Relaxed structures: P63/mmc Mg(0001) on I41/a BaWO4(001)

15 cells of Mg(0001) on 4 of BaWO4(001), with [25-70] along [100]; the film is strained by +1.0% and −2.8% in the plane and +0.5% along its normal. The learned potential PET-MAD placed the film on the substrate, for up to three pairs of terminations. DFT then relaxed up to 6 Å on each side of the interface, with the rest of the substrate held and the rest of the film rigid, and the same atoms of each slab alone.

The strained slab of P63/mmc Mg(0001) alone (Mg75), relaxed in r2SCAN+rVV10:
75
Lattice="11.2181 0 0 0 11.2181 0 0 0 24" pbc="T T F"
Mg 2.541 0.195 6.772
Mg 5.533 0.942 6.768
Mg 8.519 1.692 6.775
Mg 0.294 2.437 6.776
Mg 3.287 3.186 6.77
Mg 6.279 3.931 6.772
Mg 9.273 4.682 6.775
Mg 1.046 5.43 6.773
Mg 4.036 6.179 6.771
Mg 7.028 6.922 6.773
Mg 10.02 7.672 6.771
Mg 1.792 8.422 6.773
Mg 4.784 9.168 6.77
Mg 7.777 9.913 6.771
Mg 10.765 10.664 6.773
Mg 9.079 0.001 9.398
Mg 0.853 0.746 9.399
Mg 3.845 1.497 9.398
Mg 6.835 2.244 9.402
Mg 9.828 2.991 9.4
Mg 1.6 3.741 9.4
Mg 4.591 4.488 9.397
Mg 7.582 5.233 9.399
Mg 10.573 5.983 9.398
Mg 2.348 6.732 9.398
Mg 5.34 7.479 9.399
Mg 8.333 8.225 9.398
Mg 0.104 8.974 9.4
Mg 3.098 9.723 9.399
Mg 6.088 10.47 9.396
Mg 2.545 0.195 12
Mg 5.537 0.943 12
Mg 8.528 1.691 12
Mg 0.302 2.439 12
Mg 3.293 3.186 12
Mg 6.285 3.934 12
Mg 9.276 4.682 12
Mg 1.05 5.43 12
Mg 4.041 6.178 12
Mg 7.033 6.926 12
Mg 10.024 7.674 12
Mg 1.798 8.422 12
Mg 4.789 9.169 12
Mg 7.781 9.917 12
Mg 10.772 10.665 12
Mg 0.841 0.737 14.605
Mg 3.832 1.485 14.605
Mg 6.824 2.233 14.605
Mg 9.815 2.981 14.605
Mg 1.589 3.728 14.605
Mg 4.58 4.476 14.605
Mg 7.571 5.224 14.605
Mg 10.563 5.972 14.605
Mg 2.336 6.72 14.605
Mg 5.328 7.468 14.605
Mg 8.319 8.216 14.605
Mg 0.093 8.963 14.605
Mg 3.084 9.711 14.605
Mg 6.076 10.459 14.605
Mg 9.067 11.207 14.605
Mg 2.545 0.194 17.232
Mg 5.537 0.942 17.232
Mg 8.528 1.69 17.232
Mg 0.301 2.437 17.232
Mg 3.293 3.185 17.232
Mg 6.284 3.933 17.232
Mg 9.276 4.681 17.232
Mg 1.049 5.429 17.232
Mg 4.041 6.177 17.232
Mg 7.032 6.925 17.232
Mg 10.024 7.672 17.232
Mg 1.797 8.42 17.232
Mg 4.789 9.168 17.232
Mg 7.78 9.916 17.232
Mg 10.772 10.664 17.232
